Relaxed structures from a DFT study of butane adsorbed on α-cristobalite SiO2(101) with 4.9 single silanols per nm²

They can include metastable forms and reference structures, such as a clean host or a free molecule. Learned potentials proposed many of the starting structures, and made any amorphous part.

A slab (C4H26O64Si32), relaxed in r2SCAN+rVV10 with the first 40 atoms held:
126
Lattice="12.8567 0 0 -2.0524 12.6918 0 0 0 29" pbc="T T F"
H 7.08 2.814 5
H 3.353 5.987 5
H -0.375 9.16 5
H 8.755 12.333 5
H 1.73 0.184 5.474
H 10.859 3.357 5.474
H 7.132 6.53 5.474
H 3.405 9.703 5.474
O 5.86 1.102 6.332
O 2.133 4.275 6.332
O 11.262 7.448 6.332
O 7.535 10.621 6.332
Si 6.589 2.542 6.355
Si 2.862 5.715 6.355
Si -0.866 8.888 6.355
Si 8.264 12.061 6.355
Si 2.254 0.294 6.843
O 9.267 0.518 6.773
Si 11.383 3.467 6.843
O 5.539 3.691 6.773
Si 7.656 6.64 6.843
O 1.812 6.864 6.773
Si 3.929 9.813 6.843
O 10.941 10.037 6.773
O 0 2.816 6.898
O 9.129 5.989 6.898
O 5.402 9.162 6.898
O 1.675 12.335 6.898
Si 5.232 0.017 7.345
O 2.383 1.84 7.29
Si 1.505 3.19 7.345
O 11.512 5.013 7.29
Si 10.634 6.363 7.345
O 7.785 8.186 7.29
Si 6.907 9.536 7.345
O 4.058 11.358 7.29
O 7.806 2.577 7.414
O 4.078 5.75 7.414
O 0.351 8.923 7.414
O 9.48 12.096 7.414
Si 9.105 1.717 7.853
O 10.406 2.675 7.864
Si 5.378 4.891 7.853
O 6.679 5.848 7.864
Si 1.652 8.065 7.853
O 2.953 9.022 7.863
Si 10.779 11.239 7.852
O -0.775 12.193 7.863
O 5.255 0.667 8.82
O 1.524 3.834 8.823
O 10.637 6.999 8.829
O 6.921 10.186 8.818
O 8.917 1.13 9.346
O 5.187 4.316 9.351
O 1.471 7.492 9.353
O 10.587 10.67 9.353
O 0.032 2.199 10.236
O 5.455 8.534 10.239
O 1.722 11.714 10.224
Si 4.569 0.435 10.255
Si 0.836 3.605 10.258
O 9.169 5.376 10.282
Si 9.966 6.785 10.279
Si 6.236 9.954 10.254
O 3.555 1.65 10.576
O -0.168 4.829 10.579
O 8.97 8.012 10.61
O 5.217 11.163 10.576
Si 9.374 1.358 10.884
Si 5.648 4.536 10.89
Si 1.931 7.721 10.89
Si 11.057 10.901 10.887
O -0.331 10.292 11.143
O 10.845 0.755 11.155
O 9.492 2.929 11.227
O 7.114 3.923 11.155
O 5.767 6.105 11.248
O 3.401 7.125 11.171
O 2.039 9.293 11.247
O -1.68 12.47 11.246
O 5.721 0.452 11.391
Si 12.39 1.15 11.377
O 1.989 3.618 11.394
Si 8.661 4.303 11.397
O 11.136 6.806 11.4
Si 4.955 7.491 11.384
O 7.397 9.988 11.379
Si 1.217 10.676 11.369
Si 3.317 2.758 11.737
Si -0.397 5.939 11.737
Si 8.723 9.142 11.748
Si 4.99 12.275 11.737
O 8.314 0.579 11.828
O 4.581 3.763 11.833
O 0.872 6.939 11.833
O 10.002 10.128 11.842
O -0.227 1.832 12.838
O 5.217 8.173 12.841
O 1.455 11.372 12.823
O 8.886 4.925 12.88
O 2.97 2.015 13.144
O 4.64 11.538 13.146
H 0.681 1.786 13.171
H 9.797 4.933 13.2
O -0.733 5.202 13.151
H 6.127 8.12 13.169
O 8.331 8.463 13.174
H 2.347 11.283 13.188
H 3.35 1.142 13.292
H -0.359 4.327 13.303
H 5.029 10.672 13.31
H 8.952 7.855 13.587
H -0.124 8.925 13.55
H 2.437 8.625 13.79
H 11.081 7.332 14.532
C -0.217 8.834 14.637
H 10.481 9.008 14.64
H 0.802 6.947 14.733
C 2.288 8.504 14.865
C 11.251 8.315 14.985
H -0.094 9.848 15.033
H 3.08 7.85 15.232
C 0.903 7.947 15.167
H 2.422 9.485 15.329
H 11.132 8.2 16.065
H 0.783 7.827 16.249

A slab (C4H26O64Si32), relaxed in r2SCAN+rVV10 with the first 40 atoms held:
126
Lattice="12.8567 0 0 -2.0524 12.6918 0 0 0 29" pbc="T T F"
H 7.08 2.814 5
H 3.353 5.987 5
H -0.375 9.16 5
H 8.755 12.333 5
H 1.73 0.184 5.474
H 10.859 3.357 5.474
H 7.132 6.53 5.474
H 3.405 9.703 5.474
O 5.86 1.102 6.332
O 2.133 4.275 6.332
O 11.262 7.448 6.332
O 7.535 10.621 6.332
Si 6.589 2.542 6.355
Si 2.862 5.715 6.355
Si -0.866 8.888 6.355
Si 8.264 12.061 6.355
Si 2.254 0.294 6.843
O 9.267 0.518 6.773
Si 11.383 3.467 6.843
O 5.539 3.691 6.773
Si 7.656 6.64 6.843
O 1.812 6.864 6.773
Si 3.929 9.813 6.843
O 10.941 10.037 6.773
O 0 2.816 6.898
O 9.129 5.989 6.898
O 5.402 9.162 6.898
O 1.675 12.335 6.898
Si 5.232 0.017 7.345
O 2.383 1.84 7.29
Si 1.505 3.19 7.345
O 11.512 5.013 7.29
Si 10.634 6.363 7.345
O 7.785 8.186 7.29
Si 6.907 9.536 7.345
O 4.058 11.358 7.29
O 7.806 2.577 7.414
O 4.078 5.75 7.414
O 0.351 8.923 7.414
O 9.48 12.096 7.414
Si 9.105 1.718 7.853
O 10.406 2.675 7.864
Si 5.378 4.891 7.854
O 6.679 5.848 7.863
Si 1.652 8.065 7.853
O 2.953 9.021 7.863
Si 10.78 11.239 7.852
O -0.774 12.193 7.863
O 5.255 0.667 8.82
O 1.525 3.835 8.822
O 10.638 6.998 8.83
O 6.921 10.185 8.819
O 8.917 1.132 9.347
O 5.187 4.316 9.352
O 1.47 7.494 9.354
O 10.587 10.672 9.354
O 0.033 2.202 10.236
O 5.457 8.533 10.24
O 1.724 11.714 10.224
Si 4.57 0.435 10.256
Si 0.837 3.608 10.258
O 9.168 5.378 10.284
Si 9.967 6.785 10.28
Si 6.237 9.953 10.255
O 3.556 1.65 10.578
O -0.166 4.831 10.578
O 8.972 8.014 10.609
O 5.219 11.162 10.58
Si 9.375 1.36 10.884
Si 5.648 4.536 10.891
Si 1.93 7.722 10.892
Si 11.057 10.904 10.887
O -0.331 10.295 11.142
O 10.847 0.757 11.154
O 9.492 2.93 11.229
O 7.114 3.924 11.155
O 5.766 6.105 11.25
O 3.4 7.125 11.17
O 2.038 9.294 11.25
O -1.678 12.473 11.247
O 5.723 0.451 11.391
Si 12.391 1.154 11.376
O 1.99 3.619 11.393
Si 8.661 4.304 11.398
O 11.136 6.806 11.402
Si 4.954 7.491 11.385
O 7.398 9.988 11.381
Si 1.216 10.677 11.369
Si 3.318 2.758 11.738
Si -0.397 5.939 11.739
Si 8.725 9.143 11.748
Si 4.992 12.276 11.739
O 8.316 0.58 11.829
O 4.582 3.762 11.833
O 0.871 6.939 11.835
O 10.002 10.133 11.842
O -0.228 1.837 12.838
O 5.212 8.171 12.842
O 1.454 11.376 12.823
O 8.885 4.927 12.881
O 2.969 2.017 13.146
O 4.643 11.542 13.15
H 0.679 1.791 13.172
H 9.795 4.929 13.205
O -0.732 5.198 13.151
H 6.12 8.116 13.174
O 8.341 8.463 13.175
H 2.344 11.282 13.191
H 3.35 1.145 13.296
H -0.366 4.318 13.293
H 5.032 10.676 13.317
H -0.125 8.912 13.549
H 8.952 7.836 13.572
H 2.446 8.612 13.792
H 11.086 7.348 14.58
C -0.214 8.854 14.639
H 10.481 9.022 14.651
H 0.809 6.972 14.788
C 2.293 8.532 14.871
C 11.256 8.342 15.007
H -0.092 9.88 15.004
C 0.909 7.985 15.191
H 3.085 7.893 15.263
H 2.426 9.531 15.298
H 11.144 8.252 16.09
H 0.791 7.896 16.277

A slab (C4H26O64Si32), relaxed in r2SCAN+rVV10 with the first 40 atoms held:
126
Lattice="12.8567 0 0 -2.0524 12.6918 0 0 0 29" pbc="T T F"
H 7.08 2.814 5
H 3.353 5.987 5
H -0.375 9.16 5
H 8.755 12.333 5
H 1.73 0.184 5.474
H 10.859 3.357 5.474
H 7.132 6.53 5.474
H 3.405 9.703 5.474
O 5.86 1.102 6.332
O 2.133 4.275 6.332
O 11.262 7.448 6.332
O 7.535 10.621 6.332
Si 6.589 2.542 6.355
Si 2.862 5.715 6.355
Si -0.866 8.888 6.355
Si 8.264 12.061 6.355
Si 2.254 0.294 6.843
O 9.267 0.518 6.773
Si 11.383 3.467 6.843
O 5.539 3.691 6.773
Si 7.656 6.64 6.843
O 1.812 6.864 6.773
Si 3.929 9.813 6.843
O 10.941 10.037 6.773
O 0 2.816 6.898
O 9.129 5.989 6.898
O 5.402 9.162 6.898
O 1.675 12.335 6.898
Si 5.232 0.017 7.345
O 2.383 1.84 7.29
Si 1.505 3.19 7.345
O 11.512 5.013 7.29
Si 10.634 6.363 7.345
O 7.785 8.186 7.29
Si 6.907 9.536 7.345
O 4.058 11.358 7.29
O 7.806 2.577 7.414
O 4.078 5.75 7.414
O 0.351 8.923 7.414
O 9.48 12.096 7.414
Si 1.645 8.064 7.849
Si 9.106 1.719 7.855
O 10.408 2.674 7.864
Si 5.377 4.893 7.853
O 6.68 5.847 7.865
O 2.954 9.013 7.866
Si 10.782 11.239 7.853
O -0.774 12.195 7.862
O 5.262 0.654 8.826
O 1.54 3.835 8.82
O 10.654 7.003 8.824
O 6.936 10.146 8.839
O 1.395 7.492 9.338
O 8.916 1.16 9.36
O 5.177 4.327 9.354
O 10.604 10.675 9.355
O 0.085 2.152 10.21
O 9.204 5.337 10.238
O 1.798 11.639 10.234
Si 4.604 0.381 10.268
Si 0.866 3.57 10.255
Si 9.993 6.754 10.27
O 5.468 8.516 10.29
Si 6.293 9.912 10.297
O 3.563 1.569 10.61
O -0.16 4.766 10.595
O 8.979 7.958 10.618
O 5.29 11.138 10.618
Si 9.395 1.367 10.896
Si 5.647 4.513 10.892
Si 1.91 7.66 10.861
Si 11.083 10.884 10.889
O 3.381 7.014 10.991
O 10.87 0.76 11.13
O 7.127 3.92 11.12
O -0.299 10.274 11.13
O 9.505 2.93 11.288
O 5.739 6.072 11.318
O 2.056 9.215 11.276
O -1.657 12.449 11.275
O 5.764 0.418 11.395
Si 12.418 1.134 11.364
O 2.026 3.577 11.384
Si 8.669 4.308 11.375
O 11.16 6.754 11.389
Si 4.892 7.449 11.359
O 7.447 9.912 11.425
Si 1.254 10.614 11.376
Si 3.337 2.702 11.746
O 8.351 0.578 11.848
O 4.615 3.692 11.832
Si -0.388 5.88 11.751
O 0.89 6.87 11.838
Si 8.791 9.074 11.787
O 10.031 10.111 11.832
Si 5.04 12.259 11.759
O -0.218 1.854 12.814
O 8.842 5.014 12.836
O 5.022 8.178 12.808
O 1.489 11.307 12.833
H 0.679 1.796 13.171
O 2.987 1.99 13.169
H -0.446 4.22 13.249
H 9.74 5.029 13.195
O -0.724 5.14 13.162
H 8.507 7.416 13.25
O 8.655 8.368 13.234
H 2.395 11.266 13.169
O 4.691 11.54 13.178
H 3.332 1.101 13.313
H 3.291 5.566 13.302
H 5.126 10.7 13.362
H 5.02 7.611 13.587
H 5.822 5.649 13.916
C 3.093 5.537 14.376
H 2.147 5.009 14.513
H 2.937 6.566 14.715
H 4.346 3.836 14.781
C 5.562 5.592 14.98
C 4.23 4.866 15.133
H 6.866 3.907 15.35
H 5.453 6.624 15.348
H 7.64 5.467 15.614
C 6.704 4.918 15.729
H 3.981 4.802 16.197
H 6.482 4.846 16.795

A slab (C4H26O64Si32), relaxed in r2SCAN+rVV10 with the first 40 atoms held:
126
Lattice="12.8567 0 0 -2.0524 12.6918 0 0 0 29" pbc="T T F"
H 7.08 2.814 5
H 3.353 5.987 5
H -0.375 9.16 5
H 8.755 12.333 5
H 1.73 0.184 5.474
H 10.859 3.357 5.474
H 7.132 6.53 5.474
H 3.405 9.703 5.474
O 5.86 1.102 6.332
O 2.133 4.275 6.332
O 11.262 7.448 6.332
O 7.535 10.621 6.332
Si 6.589 2.542 6.355
Si 2.862 5.715 6.355
Si -0.866 8.888 6.355
Si 8.264 12.061 6.355
Si 2.254 0.294 6.843
O 9.267 0.518 6.773
Si 11.383 3.467 6.843
O 5.539 3.691 6.773
Si 7.656 6.64 6.843
O 1.812 6.864 6.773
Si 3.929 9.813 6.843
O 10.941 10.037 6.773
O 0 2.816 6.898
O 9.129 5.989 6.898
O 5.402 9.162 6.898
O 1.675 12.335 6.898
Si 5.232 0.017 7.345
O 2.383 1.84 7.29
Si 1.505 3.19 7.345
O 11.512 5.013 7.29
Si 10.634 6.363 7.345
O 7.785 8.186 7.29
Si 6.907 9.536 7.345
O 4.058 11.358 7.29
O 7.806 2.577 7.414
O 4.078 5.75 7.414
O 0.351 8.923 7.414
O 9.48 12.096 7.414
Si 9.105 1.718 7.853
O 10.407 2.673 7.864
Si 5.378 4.892 7.855
O 6.68 5.848 7.864
Si 1.652 8.067 7.851
O 2.954 9.022 7.863
Si 10.779 11.237 7.852
O -0.776 12.194 7.863
O 5.263 0.661 8.82
O 1.498 3.819 8.835
O 10.649 7.006 8.821
O 6.928 10.183 8.821
O 8.905 1.141 9.349
O 10.591 10.647 9.344
O 5.189 4.327 9.358
O 1.47 7.501 9.353
O 9.192 5.344 10.242
O 5.476 8.516 10.231
O 1.714 11.711 10.219
Si 4.571 0.425 10.25
O 0.038 2.196 10.298
Si 0.84 3.602 10.293
Si 9.969 6.765 10.258
Si 6.251 9.939 10.259
O 3.563 1.645 10.563
O -0.15 4.83 10.645
O 8.947 7.973 10.585
O 5.227 11.143 10.589
Si 9.373 1.348 10.887
Si 5.657 4.534 10.897
Si 1.941 7.735 10.886
Si 11.057 10.87 10.88
O 10.839 0.726 11.132
O 7.13 3.93 11.148
O -0.326 10.267 11.142
O 3.407 7.123 11.153
O 2.064 9.304 11.25
O -1.684 12.439 11.231
O 9.497 2.914 11.258
O 5.768 6.099 11.28
O 5.719 0.431 11.39
Si 12.38 1.114 11.399
O 2.017 3.612 11.407
Si 8.68 4.299 11.38
O 11.126 6.801 11.386
Si 4.957 7.489 11.381
O 7.408 9.965 11.39
Si 1.216 10.671 11.366
Si 3.339 2.739 11.739
Si 8.728 9.095 11.736
Si 4.991 12.261 11.741
O 8.31 0.57 11.83
O 4.606 3.74 11.838
Si -0.394 5.977 11.767
O 0.877 6.973 11.833
O 10.003 10.084 11.826
O 8.917 4.981 12.842
O 5.202 8.195 12.832
O 1.448 11.37 12.822
O 12.57 1.718 12.893
O 3.022 1.973 13.14
H 3.335 1.065 13.231
H 0.613 1.728 13.24
H 9.814 4.914 13.195
O -0.759 5.344 13.217
H 6.112 8.159 13.16
O 8.372 8.369 13.151
H 2.352 11.319 13.165
O 4.639 11.53 13.153
H 8.773 7.51 13.325
H 5.012 10.655 13.307
H 2.862 5.497 13.379
H -0.111 4.808 13.685
H 2.64 7.886 14.111
H 1.302 3.7 14.306
H 4.226 6.024 14.338
C 3.156 5.798 14.392
H 1.32 6.923 14.761
C 2.403 7.062 14.787
H 3.644 3.824 15.092
C 1.53 4.062 15.316
C 2.945 4.625 15.347
H 0.788 4.808 15.612
H 2.676 7.374 15.798
H 1.416 3.208 15.986
H 3.188 4.942 16.367
